Relaxed point defects in Cd4SeTe3 (I-42m)

Each is one defect in a periodic cell, named by the atoms that it adds and removes. Nearby atoms may have rearranged, and its site needn't be the most stable one. Unless it was free, the lattice is the bulk crystal's, which may come from another functional.

One Se vacancy (Cd24Se5Te18, charge +2), relaxed in r2SCAN+rVV10:
47
Lattice="3.2076 -9.6228 -6.4047 3.2076 9.6228 -6.4047 9.6228 -3.2076 6.4047" pbc="T T T"
Te 6.479 -3.248 -9.575
Te 9.703 -0.068 -9.562
Te 6.343 3.275 -9.571
Cd 4.738 -4.696 -7.886
Cd 8.057 -1.628 -7.912
Cd 4.788 1.632 -7.908
Te 6.488 -6.377 -6.464
Se 9.589 -3.186 -6.411
Se 3.214 -3.138 -6.413
Te 6.45 0.024 -6.366
Te 12.81 0.013 -6.331
Te 6.4 6.367 -6.325
Cd 11.087 -1.688 -4.867
Cd 4.776 -1.648 -4.861
Cd 4.7 4.645 -4.858
Cd 8.109 -4.712 -4.838
Cd 8.125 1.704 -4.844
Cd 14.049 -5.192 -4.452
Cd 5.201 -7.635 -4.407
Te 12.757 3.149 -3.257
Te 9.622 -6.428 -3.212
Te 6.384 -3.23 -3.205
Te 12.791 -3.142 -3.175
Te 9.61 -0.004 -3.207
Te 3.244 0.074 -3.234
Te 6.422 3.2 -3.204
Te 9.564 6.342 -3.25
Cd 10.861 -10.854 -2.006
Cd 1.959 -1.976 -1.992
Cd 11.254 -4.865 -1.554
Cd 7.934 -1.55 -1.597
Cd 7.975 -7.932 -1.506
Cd 4.882 -4.872 -1.503
Cd 11.323 1.442 -1.545
Cd 4.959 1.504 -1.528
Cd 7.863 4.913 -1.536
Te 9.589 3.175 -0.124
Se 6.418 -6.414 -0.011
Te 9.591 -3.203 -0.033
Se 12.83 -0.058 -0.008
Se 6.453 -0.024 -0.006
Cd 11.325 -7.893 1.48
Cd 7.957 -4.865 1.479
Cd 11.253 -1.574 1.486
Cd 4.909 -1.531 1.481
Cd 7.947 1.556 1.506
Te 9.705 0.07 3.156

One Se vacancy (Cd24Se5Te18, charge -2), relaxed in r2SCAN+rVV10:
47
Lattice="3.2076 -9.6228 -6.4047 3.2076 9.6228 -6.4047 9.6228 -3.2076 6.4047" pbc="T T T"
Te 6.226 -2.991 -9.868
Cd 4.718 -4.705 -8.144
Cd 8.027 -1.728 -8.081
Cd 4.754 1.714 -8.055
Te 6.444 -6.284 -6.477
Se 9.657 -3.163 -6.472
Te 6.413 -0.005 -6.454
Se 3.209 -3.244 -6.411
Cd 4.858 -8.51 -5.423
Cd 14.438 -4.278 -5.44
Cd 8.158 -4.705 -4.897
Cd 4.735 -1.674 -4.89
Cd 11.161 -1.612 -4.854
Cd 8.073 1.69 -4.894
Cd 4.677 4.851 -4.901
Te 3.353 -6.629 -3.421
Te 6.375 3.254 -3.27
Te 6.427 -9.609 -3.216
Te 9.629 -6.433 -3.197
Te 6.43 -3.219 -3.213
Te 12.81 -3.238 -3.23
Te 3.194 -0.033 -3.203
Te 9.607 0.055 -3.177
Cd 4.853 -5.005 -1.649
Cd 4.86 1.568 -1.584
Cd 11.332 1.651 -1.561
Cd 7.995 4.815 -1.56
Cd 7.986 -8.003 -1.505
Cd 11.3 -4.876 -1.517
Cd 7.919 -1.513 -1.516
Cd 11.311 -11.892 -0.939
Cd 1.51 -0.871 -0.931
Te 3.169 -3.231 -0.153
Se 6.457 -6.403 0.014
Te 9.611 -3.198 0.027
Se 6.335 -0.02 0.027
Se 12.817 -0.003 -0.03
Te 9.721 -9.587 0.067
Te 9.542 3.101 0.101
Cd 4.805 -1.667 1.549
Cd 11.283 -1.485 1.61
Cd 11.318 -7.902 1.734
Cd 8.024 -4.942 1.655
Cd 7.952 1.335 1.688
Te 6.455 -3.204 3.23
Te 9.503 -0.262 3.45
Te 9.81 -6.192 3.452

One Te vacancy (Cd24Se6Te17, charge +2), relaxed in r2SCAN+rVV10:
47
Lattice="3.2076 -9.6228 -6.4047 3.2076 9.6228 -6.4047 9.6228 -3.2076 6.4047" pbc="T T T"
Te 6.36 -3.22 -9.606
Cd 8.483 -2.074 -8.31
Cd 4.352 2.07 -8.324
Cd 4.756 -4.823 -7.939
Te 6.416 -6.471 -6.414
Te 12.848 -0.047 -6.411
Se 9.644 -3.276 -6.349
Cd 4.708 -8.125 -4.906
Cd 8.061 -4.828 -4.872
Cd 14.541 -4.714 -4.908
Cd 11.196 -1.697 -4.885
Cd 4.752 4.811 -4.906
Cd 4.334 -2.075 -4.517
Cd 8.5 2.084 -4.491
Te 6.414 -9.566 -3.188
Te 3.279 -6.398 -3.196
Te 9.617 -6.425 -3.196
Te 12.83 -3.273 -3.199
Te 6.466 -3.208 -3.218
Te 9.645 -0.051 -3.199
Te 3.209 0.058 -3.222
Te 6.355 3.219 -3.21
Te 9.589 6.395 -3.211
Cd 11.283 -11.321 -1.592
Cd 1.525 -1.516 -1.581
Cd 8.01 -7.97 -1.512
Cd 11.235 -4.878 -1.529
Cd 4.89 -4.816 -1.501
Cd 7.905 -1.489 -1.52
Cd 4.919 1.495 -1.512
Cd 11.268 1.576 -1.53
Cd 7.971 4.838 -1.531
Se 12.781 -6.481 -0.067
Se 6.485 -6.357 -0.041
Te 9.606 -3.175 -0.036
Te 3.212 -3.143 -0.006
Se 6.43 0.016 0.041
Se 12.792 0.046 0.041
Te 9.625 3.21 0.032
Cd 11.274 -7.995 1.536
Cd 11.24 -1.537 1.52
Cd 8 -4.827 1.552
Cd 4.889 -1.503 1.566
Cd 7.967 1.543 1.576
Te 9.63 -6.429 3.189
Te 9.62 -0.015 3.2
Se 9.618 -3.207 6.36

One Te vacancy (Cd24Se6Te17, charge -2), relaxed in r2SCAN+rVV10:
47
Lattice="3.2076 -9.6228 -6.4047 3.2076 9.6228 -6.4047 9.6228 -3.2076 6.4047" pbc="T T T"
Te 6.444 -3.13 -9.595
Cd 8.159 -1.539 -7.954
Cd 5.447 2.25 -7.981
Cd 4.792 -4.703 -7.941
Te 6.414 -6.434 -6.389
Se 9.64 -3.158 -6.379
Se 3.276 3.199 -6.416
Se 9.612 3.174 -6.365
Te 6.389 -0.048 -6.334
Cd 4.065 -7.428 -4.851
Cd 4.732 4.797 -4.866
Cd 8.02 -4.679 -4.846
Cd 14.514 -4.612 -4.838
Cd 4.766 -1.809 -4.81
Cd 11.26 -1.678 -4.803
Cd 8.156 1.565 -4.823
Te 6.109 -9.316 -3.368
Te 9.688 -6.31 -3.205
Te 3.186 -0.044 -3.212
Te 6.434 3.193 -3.222
Te 13.128 -2.909 -3.059
Te 9.587 -0.128 -3.08
Te 6.153 -3.53 -3.042
Cd 7.867 -7.909 -1.653
Cd 11.206 -11.337 -1.594
Cd 11.487 -4.743 -1.594
Cd 1.445 -1.622 -1.589
Cd 4.859 1.527 -1.561
Cd 11.366 1.524 -1.561
Cd 7.944 4.91 -1.554
Cd 4.279 -5.509 -1.528
Cd 7.781 -1.74 -1.541
Te 9.544 -9.59 -0.097
Se 12.802 -6.45 -0.004
Te 9.639 -3.253 0.014
Te 3.218 -3.184 -0.023
Se 6.397 -0.012 0.014
Te 9.68 3.254 -0.012
Cd 11.809 -8.597 1.515
Cd 11.33 -1.51 1.518
Cd 7.962 1.568 1.526
Cd 8.063 -5.05 1.589
Cd 4.689 -1.384 1.589
Te 9.868 -6.715 3.054
Te 6.37 -3.224 3.069
Te 9.628 0.007 3.201
Se 9.623 -3.17 6.336

One Te vacancy (Cd24Se6Te17, charge -1, atomic moments summing to 0.5 μB), relaxed in r2SCAN+rVV10:
47
Lattice="3.2076 -9.6228 -6.4047 3.2076 9.6228 -6.4047 9.6228 -3.2076 6.4047" pbc="T T T"
Te 6.447 -3.129 -9.597
Cd 5.366 2.183 -8.129
Cd 4.783 -4.705 -7.971
Cd 8.152 -1.555 -7.937
Se 3.331 3.194 -6.482
Se 3.244 -9.524 -6.393
Se 3.193 -3.286 -6.371
Se 9.635 -3.162 -6.367
Te 6.388 0.035 -6.392
Se 9.554 3.166 -6.433
Te 6.344 -6.422 -6.341
Cd 4.754 -1.741 -4.853
Cd 8.03 -4.693 -4.839
Cd 14.515 -4.62 -4.847
Cd 11.251 -1.686 -4.796
Cd 8.127 1.606 -4.8
Cd 4.722 4.769 -4.846
Cd 4.166 -7.489 -4.673
Te 6.183 -9.378 -3.337
Te 9.683 -6.339 -3.204
Te 3.178 -0.028 -3.216
Te 6.395 3.19 -3.171
Te 6.166 -3.463 -3.092
Te 13.088 -2.967 -3.055
Te 9.585 -0.106 -3.106
Cd 4.337 -5.422 -1.68
Cd 11.267 -11.337 -1.604
Cd 7.92 -7.938 -1.61
Cd 11.45 -4.802 -1.559
Cd 1.449 -1.58 -1.564
Cd 11.353 1.527 -1.564
Cd 7.797 -1.708 -1.545
Cd 4.814 1.522 -1.511
Cd 7.942 4.907 -1.541
Te 3.194 -3.248 -0.059
Te 9.63 -9.615 -0.035
Te 9.63 -3.253 -0.001
Se 6.388 -0.016 0.013
Te 9.683 3.251 -0.01
Cd 8.002 -5.034 1.531
Cd 11.359 -1.514 1.465
Cd 7.964 1.558 1.518
Cd 11.747 -8.5 1.645
Cd 4.726 -1.46 1.553
Te 9.821 -6.649 3.071
Te 6.385 -3.231 3.099
Te 9.655 -0.002 3.161

One interstitial Se atom (Cd24Se7Te18, charge -2), relaxed in r2SCAN+rVV10:
49
Lattice="3.2076 -9.6228 -6.4047 3.2076 9.6228 -6.4047 9.6228 -3.2076 6.4047" pbc="T T T"
Te 6.402 -3.232 -9.607
Te 9.589 -0.005 -9.533
Cd 4.745 1.761 -7.992
Cd 8.018 -1.692 -7.931
Cd 4.838 -4.699 -7.763
Se 9.595 -3.22 -6.463
Te 6.285 -0.038 -6.483
Se 3.402 3.236 -6.357
Se 3.284 -9.617 -6.347
Te 6.544 -6.369 -6.319
Se 3.257 -3.205 -6.286
Cd 7.973 1.681 -5.061
Cd 11.151 -1.698 -4.956
Cd 4.835 -8.057 -4.876
Cd 8.22 -4.731 -4.774
Cd 14.53 -4.614 -4.758
Cd 4.731 -1.621 -4.761
Cd 4.844 4.721 -4.803
Te 9.552 0.028 -3.552
Te 9.717 -6.546 -3.272
Te 3.249 -6.395 -3.26
Te 6.486 -3.164 -3.206
Te 3.092 0.036 -3.237
Te 6.493 3.177 -3.167
Te 12.768 -3.147 -3.149
Te 12.766 3.095 -3.092
Cd 7.976 -7.925 -1.553
Cd 11.368 -5.045 -1.575
Cd 4.879 -4.802 -1.613
Cd 1.499 -1.562 -1.558
Cd 4.793 1.544 -1.605
Cd 8.002 4.988 -1.617
Cd 11.333 -11.33 -1.487
Cd 8.037 -1.513 -1.522
Cd 11.133 1.451 -1.475
Se 6.353 -6.402 -0.098
Se 6.184 0.004 -0.057
Te 9.638 -9.615 -0.015
Te 9.605 -3.604 -0.033
Te 3.199 -3.204 -0.008
Se 9.596 -0.075 -0.014
Te 9.65 3.521 0.032
Cd 4.801 -1.484 1.529
Cd 11.176 -1.532 1.462
Cd 8.083 1.431 1.472
Cd 11.25 -7.929 1.569
Cd 7.905 -5.044 1.589
Te 6.466 -3.132 3.115
Te 9.727 0.026 3.526

One interstitial Se atom (Cd24Se7Te18, charge -1, atomic moments summing to 0.7 μB), relaxed in r2SCAN+rVV10:
49
Lattice="3.2076 -9.6228 -6.4047 3.2076 9.6228 -6.4047 9.6228 -3.2076 6.4047" pbc="T T T"
Te 6.434 -3.191 -9.639
Te 9.576 0.007 -9.553
Cd 4.797 -4.727 -7.951
Cd 8.038 -1.678 -7.922
Cd 4.824 1.726 -7.943
Se 3.272 -9.57 -6.404
Te 6.461 -6.351 -6.387
Se 3.266 -3.263 -6.361
Se 9.61 -3.165 -6.401
Te 6.371 -0.033 -6.392
Se 9.551 3.157 -6.436
Se 3.429 3.214 -6.338
Cd 4.813 -8.047 -4.881
Cd 11.198 -1.704 -4.861
Cd 8.016 1.658 -4.873
Cd 8.154 -4.726 -4.827
Cd 14.56 -4.577 -4.783
Cd 4.728 -1.681 -4.811
Cd 4.867 4.738 -4.801
Te 9.649 -6.507 -3.276
Te 3.12 0.005 -3.262
Te 9.647 0.019 -3.322
Te 3.251 -6.398 -3.244
Te 6.456 -3.195 -3.195
Te 12.828 -3.165 -3.101
Te 12.806 3.122 -3.124
Te 6.478 3.21 -3.115
Cd 11.368 -5.058 -1.595
Cd 4.892 -4.856 -1.567
Cd 1.509 -1.543 -1.561
Cd 4.757 1.558 -1.616
Cd 7.979 5.036 -1.582
Cd 11.287 -11.33 -1.549
Cd 7.955 -7.939 -1.549
Cd 7.974 -1.597 -1.451
Cd 11.283 1.559 -1.36
Se 6.163 -0.004 -0.083
Te 9.628 -9.628 -0.009
Te 9.603 -3.607 -0.036
Te 3.201 -3.205 -0.028
Se 9.599 -0.04 -0.011
Te 9.653 3.546 0.037
Cd 11.241 -1.617 1.389
Cd 7.938 1.542 1.356
Cd 4.775 -1.486 1.529
Cd 11.276 -7.946 1.556
Cd 7.891 -5.051 1.593
Te 6.43 -3.149 3.092
Te 9.625 0.015 3.306

One interstitial Te atom (Cd24Se6Te19, charge -2), loosely relaxed in r2SCAN+rVV10:
49
Lattice="3.2076 -9.6228 -6.4047 3.2076 9.6228 -6.4047 9.6228 -3.2076 6.4047" pbc="T T T"
Te 6.457 -3.257 -9.577
Cd 5.267 1.425 -8.374
Cd 4.662 -4.837 -8.022
Cd 8.057 -1.676 -7.991
Se 3.744 2.676 -6.777
Te 6.527 -6.384 -6.484
Se 3.246 -3.176 -6.392
Se 9.468 -3.081 -6.264
Te 6.554 -0.036 -6.347
Te 6.396 6.395 -6.326
Te 12.665 -0.018 -6.175
Se 3.262 9.381 -6.205
Cd 4.504 4.526 -5.091
Cd 4.896 -8.135 -5.036
Cd 14.304 -5.099 -4.977
Cd 4.722 -1.595 -4.866
Cd 8.069 -4.778 -4.755
Cd 8.138 1.75 -4.839
Cd 11.043 -1.71 -4.63
Te 3.457 -6.327 -3.445
Te 12.903 -3.321 -3.268
Te 6.371 3.327 -3.339
Te 6.447 -9.596 -3.19
Te 9.75 -6.42 -3.223
Te 6.406 -3.141 -3.158
Te 3.156 0.054 -3.198
Te 12.812 3.176 -3.155
Te 9.566 0.066 -3.089
Te 12.314 -9.754 -2.573
Cd 7.573 5.359 -1.774
Cd 4.962 1.59 -1.67
Cd 8.065 -7.967 -1.572
Cd 11.66 1.16 -1.551
Cd 4.868 -4.83 -1.504
Cd 11.333 -4.818 -1.49
Cd 1.577 -1.577 -1.536
Cd 7.973 -1.53 -1.434
Cd 11.08 -11.619 -1.033
Te 9.383 3.708 -0.615
Se 6.461 -6.419 -0.05
Se 6.455 0.141 -0.037
Te 9.596 -3.25 0.105
Te 10.838 1.093 1.087
Cd 8.147 1.836 1.223
Cd 4.902 -1.384 1.438
Cd 11.283 -7.899 1.525
Cd 7.866 -4.901 1.63
Cd 10.859 -1.495 1.976
Te 6.389 -3.026 3.118

One interstitial Te atom (Cd24Se6Te19, charge -1, atomic moments summing to 0.6 μB), loosely relaxed in r2SCAN+rVV10:
49
Lattice="3.2076 -9.6228 -6.4047 3.2076 9.6228 -6.4047 9.6228 -3.2076 6.4047" pbc="T T T"
Te 6.375 -3.303 -9.634
Te 9.643 -0.041 -9.597
Cd 7.976 -1.696 -8.055
Cd 4.691 -4.83 -7.958
Cd 5.159 1.602 -7.983
Se 9.465 -3.188 -6.529
Se 3.596 3.026 -6.52
Te 6.51 -6.403 -6.445
Se 3.245 -3.213 -6.406
Se 9.627 3.202 -6.399
Te 6.521 -0.106 -6.315
Se 3.328 9.507 -6.322
Te 12.74 -0.077 -6.244
Te 12.119 -5.375 -5.837
Cd 4.889 -8.102 -4.934
Cd 11.119 -1.967 -4.869
Cd 4.764 4.746 -4.935
Cd 8.152 -4.76 -4.844
Cd 4.694 -1.656 -4.804
Cd 8.174 1.63 -4.849
Cd 14.552 -4.639 -4.72
Te 3.366 -6.39 -3.321
Te 9.66 -0.143 -3.298
Te 3.099 0.118 -3.34
Te 6.403 3.135 -3.293
Te 6.468 -3.176 -3.212
Te 9.574 -6.478 -3.097
Te 12.913 -3.08 -2.98
Cd 11.638 1.192 -1.84
Cd 7.83 4.956 -1.812
Cd 4.956 -4.864 -1.579
Cd 1.612 -1.516 -1.624
Cd 4.843 1.484 -1.631
Cd 7.939 -8.031 -1.465
Cd 11.325 -4.883 -1.543
Cd 7.999 -1.507 -1.499
Cd 11.144 -11.532 -1.218
Te 3.24 -3.212 -0.059
Te 9.665 -3.194 0.02
Se 6.348 -0.019 -0.043
Te 10.339 1.547 0.54
Cd 11.164 -1.188 1.425
Cd 11.332 -7.973 1.495
Cd 7.976 -4.875 1.501
Cd 4.867 -1.546 1.512
Cd 7.82 1.275 1.756
Te 9.674 -6.408 3.146
Te 6.452 -3.185 3.139
Te 9.452 -0.263 3.591

Cd in place of one Se atom (Cd25Se5Te18, charge -2), relaxed in r2SCAN+rVV10:
48
Lattice="3.2076 -9.6228 -6.4047 3.2076 9.6228 -6.4047 9.6228 -3.2076 6.4047" pbc="T T T"
Cd 6.42 -0.014 -12.392
Te 6.328 -3.263 -9.524
Te 9.777 -0.022 -9.414
Cd 8.092 -1.732 -7.974
Cd 4.757 1.678 -7.959
Cd 4.772 -4.852 -7.837
Se 9.696 -3.161 -6.364
Te 6.445 -0.024 -6.418
Te 6.594 -6.363 -6.308
Se 3.21 -3.287 -6.331
Cd 4.809 -1.737 -4.889
Cd 11.319 -1.63 -4.885
Cd 8.091 1.706 -4.888
Cd 4.727 4.932 -4.942
Cd 4.98 -8.115 -4.78
Cd 8.211 -4.68 -4.775
Cd 14.297 -4.738 -4.754
Te 3.311 0.07 -3.355
Te 9.658 0.021 -3.26
Te 6.399 3.307 -3.31
Te 3.336 -6.431 -3.092
Te 9.631 -6.445 -3.084
Te 6.425 -3.227 -3.13
Te 12.667 -3.228 -2.986
Cd 1.044 -0.956 -2.007
Cd 7.975 -1.487 -1.559
Cd 4.898 1.618 -1.614
Cd 11.272 1.626 -1.574
Cd 7.951 4.905 -1.552
Cd 4.721 -4.706 -1.392
Cd 8.182 -8.123 -1.325
Cd 11.204 -4.91 -1.323
Te 2.852 -2.879 -0.236
Te 9.997 -9.976 -0.132
Se 6.384 -6.464 -0.123
Se 6.338 -0.005 -0.057
Se 12.858 0.098 -0.067
Te 9.503 3.153 0.012
Te 9.531 -3.15 0.123
Cd 4.667 -1.509 1.402
Cd 7.826 -4.989 1.51
Cd 11.343 -1.401 1.501
Cd 7.842 1.502 1.534
Cd 11.343 -8.174 1.554
Te 9.637 -6.492 3.045
Te 6.249 -3.223 3.002
Te 9.614 0.045 3.176
Cd 8.513 -2.286 4.426

Cd in place of one Se atom (Cd25Se5Te18, charge -4), relaxed in r2SCAN+rVV10:
48
Lattice="3.2076 -9.6228 -6.4047 3.2076 9.6228 -6.4047 9.6228 -3.2076 6.4047" pbc="T T T"
Cd 5.483 -0.967 -10.793
Te 6.434 -3.336 -9.417
Cd 8.258 -1.688 -8.011
Cd 4.745 1.79 -7.993
Cd 4.781 -4.956 -7.844
Te 6.475 0.004 -6.49
Se 3.204 -3.312 -6.387
Se 9.707 -3.203 -6.373
Te 12.748 0.038 -6.44
Se 9.648 3.18 -6.383
Te 6.318 -6.641 -6.211
Cd 3.946 -8.734 -5.678
Cd 8.082 -4.822 -4.995
Cd 4.809 -1.715 -4.978
Cd 8.066 1.678 -4.856
Cd 4.726 4.805 -4.871
Cd 11.223 -1.651 -4.809
Te 6.182 -9.506 -3.38
Te 3.308 -6.618 -3.375
Te 3.33 0.047 -3.387
Te 6.43 -3.267 -3.252
Te 9.57 -6.46 -3.194
Te 9.617 0.034 -3.152
Te 6.462 3.285 -3.187
Te 12.716 -3.229 -3.018
Cd 4.865 -5.08 -1.659
Cd 7.81 -8.082 -1.632
Cd 7.88 -1.535 -1.554
Cd 4.832 1.641 -1.571
Cd 11.275 1.73 -1.56
Cd 8.113 4.967 -1.58
Cd 11.202 -4.975 -1.437
Cd 11.652 -11.21 -1.241
Cd 1.941 -0.975 -1.051
Cd 12.02 5.317 -0.768
Te 3.27 -3.387 -0.118
Te 9.534 -3.206 0.042
Se 6.275 -0.041 -0.05
Se 12.789 0.079 -0.029
Te 9.681 3.363 0.136
Cd 7.866 1.589 1.352
Cd 11.259 -1.479 1.529
Cd 11.238 -8.045 1.648
Cd 4.667 -1.577 1.555
Cd 7.863 -4.888 1.665
Te 9.562 0.108 3.086
Te 9.741 -6.295 3.231
Te 6.448 -2.986 3.186

Cd in place of one Se atom (Cd25Se5Te18, charge -1, atomic moments summing to 0.5 μB), relaxed in r2SCAN+rVV10:
48
Lattice="3.2076 -9.6228 -6.4047 3.2076 9.6228 -6.4047 9.6228 -3.2076 6.4047" pbc="T T T"
Cd 6.432 0.009 -12.399
Te 6.405 -3.322 -9.474
Te 6.452 3.283 -9.462
Te 9.785 -0.072 -9.428
Cd 8.104 -1.724 -7.921
Cd 4.754 1.672 -7.93
Cd 4.732 -4.86 -7.838
Se 3.244 3.309 -6.458
Se 3.205 -3.256 -6.361
Te 6.438 -0.018 -6.403
Te 6.465 -6.459 -6.291
Se 9.663 -3.211 -6.341
Cd 4.779 4.908 -4.955
Cd 4.785 -1.719 -4.871
Cd 11.279 -1.621 -4.919
Cd 8.091 1.707 -4.875
Cd 8.129 -4.747 -4.8
Cd 14.394 -4.797 -4.578
Cd 4.884 -8.075 -4.546
Te 9.663 0.022 -3.259
Te 3.264 0.052 -3.317
Te 6.403 3.29 -3.274
Te 9.634 -6.442 -3.123
Te 6.428 -3.214 -3.149
Te 12.693 -3.189 -3.032
Cd 7.994 -1.498 -1.566
Cd 4.871 1.606 -1.603
Cd 11.28 1.609 -1.573
Cd 7.953 4.915 -1.552
Cd 8.168 -8.101 -1.373
Cd 11.215 -4.892 -1.383
Cd 4.759 -4.68 -1.396
Te 9.965 -9.984 -0.175
Te 2.874 -2.865 -0.228
Se 6.373 -6.471 -0.135
Se 6.394 0.036 -0.07
Te 9.612 3.247 0.016
Te 9.558 -3.16 0.101
Cd 4.736 -1.495 1.365
Cd 11.315 -8.151 1.468
Cd 7.825 -4.98 1.478
Cd 11.36 -1.416 1.492
Cd 7.906 1.563 1.501
Te 9.605 -6.521 3.004
Te 6.263 -3.224 2.998
Te 9.621 0.049 3.14
Cd 10.618 -4.254 4.376
Cd 8.53 -2.258 4.382

Cd in place of one Se atom (Cd25Se5Te18, charge -3, atomic moments summing to 0.5 μB), relaxed in r2SCAN+rVV10:
48
Lattice="3.2076 -9.6228 -6.4047 3.2076 9.6228 -6.4047 9.6228 -3.2076 6.4047" pbc="T T T"
Cd 7.262 0.545 -11.391
Te 9.551 -0.016 -9.627
Te 6.419 -3.402 -9.408
Cd 4.758 1.751 -7.985
Cd 8.201 -1.774 -7.947
Cd 4.785 -4.985 -7.761
Te 6.475 -0.022 -6.481
Se 9.62 3.166 -6.416
Se 9.696 -3.258 -6.333
Te 6.325 -6.69 -6.176
Cd 8.046 -4.849 -4.952
Cd 4.815 -1.755 -4.973
Cd 8.08 1.646 -4.86
Cd 4.765 4.815 -4.901
Cd 11.212 -1.662 -4.825
Cd 14.801 -4.512 -4.512
Te 3.274 -6.61 -3.401
Te 3.384 0.1 -3.435
Te 9.594 -6.467 -3.195
Te 6.429 -3.271 -3.223
Te 9.658 0.043 -3.155
Te 6.503 3.312 -3.224
Te 12.719 -3.235 -3.029
Cd 11.221 -11.3 -1.741
Cd 4.822 -5.036 -1.637
Cd 7.909 -1.524 -1.563
Cd 4.877 1.709 -1.605
Cd 11.336 1.709 -1.563
Cd 8.107 4.971 -1.553
Cd 7.92 -8.043 -1.543
Cd 11.213 -4.972 -1.437
Cd 2.18 -0.423 -0.898
Cd 12.231 5.665 -0.781
Te 3.039 -3.293 -0.34
Se 6.332 0.029 -0.077
Te 9.656 -9.615 0.016
Se 12.81 -6.522 0.035
Te 9.534 -3.222 0.029
Se 12.812 0.057 -0.036
Te 9.744 3.379 0.118
Cd 4.565 -1.539 1.268
Cd 7.935 1.612 1.388
Cd 11.254 -1.496 1.491
Cd 7.893 -4.951 1.63
Cd 11.214 -7.923 1.736
Te 6.206 -3.091 2.915
Te 9.598 0.093 3.113
Te 9.728 -6.152 3.361

Cd in place of one Te atom (Cd25Se6Te17, charge +2), relaxed in r2SCAN+rVV10:
48
Lattice="3.2076 -9.6228 -6.4047 3.2076 9.6228 -6.4047 9.6228 -3.2076 6.4047" pbc="T T T"
Te 6.358 -3.237 -9.624
Te 9.592 0.041 -9.565
Cd 8.343 -1.957 -8.16
Cd 4.489 1.909 -8.159
Cd 4.728 -4.83 -7.939
Cd 5.634 -0.788 -7.293
Te 6.412 -6.46 -6.411
Te 12.855 -0.037 -6.409
Se 3.185 3.23 -6.361
Se 9.617 -3.273 -6.346
Cd 4.717 -8.118 -4.896
Cd 14.519 -4.727 -4.945
Cd 11.145 -1.646 -4.914
Cd 4.791 4.778 -4.926
Cd 8.049 -4.819 -4.843
Cd 4.551 -1.856 -4.745
Cd 8.489 2.09 -4.512
Te 3.268 -6.432 -3.165
Te 9.607 -6.441 -3.199
Te 12.802 -3.259 -3.236
Te 6.442 -3.179 -3.238
Te 3.233 0.042 -3.247
Te 9.629 -0.035 -3.189
Te 6.355 3.213 -3.195
Te 9.602 6.394 -3.203
Cd 11.293 -11.328 -1.577
Cd 1.548 -1.517 -1.607
Cd 7.99 -7.969 -1.506
Cd 11.241 -4.909 -1.539
Cd 4.873 -4.79 -1.529
Cd 7.896 -1.499 -1.516
Cd 4.897 1.486 -1.51
Cd 11.298 1.554 -1.538
Cd 7.953 4.861 -1.537
Se 6.474 -6.332 -0.054
Se 12.774 -6.495 -0.034
Te 9.631 -3.171 -0.049
Te 3.211 -3.133 -0.001
Se 6.405 0 0.048
Te 9.612 3.193 0.001
Cd 8.008 -4.812 1.531
Cd 11.25 -1.538 1.543
Cd 11.269 -8.013 1.593
Cd 4.875 -1.512 1.603
Cd 7.954 1.537 1.559
Te 9.621 -6.417 3.19
Te 9.605 -0.019 3.193
Se 9.638 -3.215 6.361

Cd in place of one Te atom (Cd25Se6Te17, charge -2), relaxed in r2SCAN+rVV10:
48
Lattice="3.2076 -9.6228 -6.4047 3.2076 9.6228 -6.4047 9.6228 -3.2076 6.4047" pbc="T T T"
Te 6.37 3.168 -9.623
Te 6.579 -2.965 -9.323
Cd 4.771 -4.687 -8.059
Cd 8.546 -1.24 -7.223
Cd 5.171 2.051 -7.187
Cd 6.02 -0.492 -6.611
Te 6.386 -6.461 -6.491
Se 15.974 -3.254 -6.379
Te 12.664 -0.142 -6.431
Te 6.381 6.332 -6.411
Se 9.814 -3.394 -6.3
Cd 7.807 1.495 -5.852
Cd 4.412 -1.884 -5.051
Cd 4.727 -8.112 -4.878
Cd 8.013 -4.76 -4.905
Cd 14.492 -4.746 -4.666
Cd 11.187 -1.812 -4.609
Cd 4.657 4.844 -4.621
Te 9.462 0.12 -3.454
Te 6.5 3.049 -3.414
Te 6.432 -9.684 -3.267
Te 9.654 -6.394 -3.279
Te 6.334 -3.153 -3.316
Te 3.147 -0.083 -3.221
Te 12.785 3.174 -3.211
Te 9.591 6.38 -3.248
Te 13.084 -3.016 -2.929
Cd 7.981 -7.958 -1.667
Cd 4.901 -4.874 -1.65
Cd 11.375 -4.82 -1.662
Cd 7.982 -1.484 -1.711
Cd 4.903 1.541 -1.679
Cd 7.918 4.71 -1.651
Cd 11.131 1.474 -1.645
Cd 11.252 -11.334 -1.541
Cd 1.491 -1.576 -1.507
Se 12.545 -6.678 -0.13
Se 6.508 -6.361 -0.13
Te 9.62 -3.182 -0.106
Se 6.425 -0.015 -0.09
Te 9.672 3.239 0.039
Se 12.696 0.211 0.124
Cd 4.88 -1.554 1.446
Cd 11.119 -8.135 1.543
Cd 7.984 -4.857 1.495
Cd 11.291 -1.557 1.517
Cd 7.955 1.513 1.471
Te 9.589 -0.035 3.188
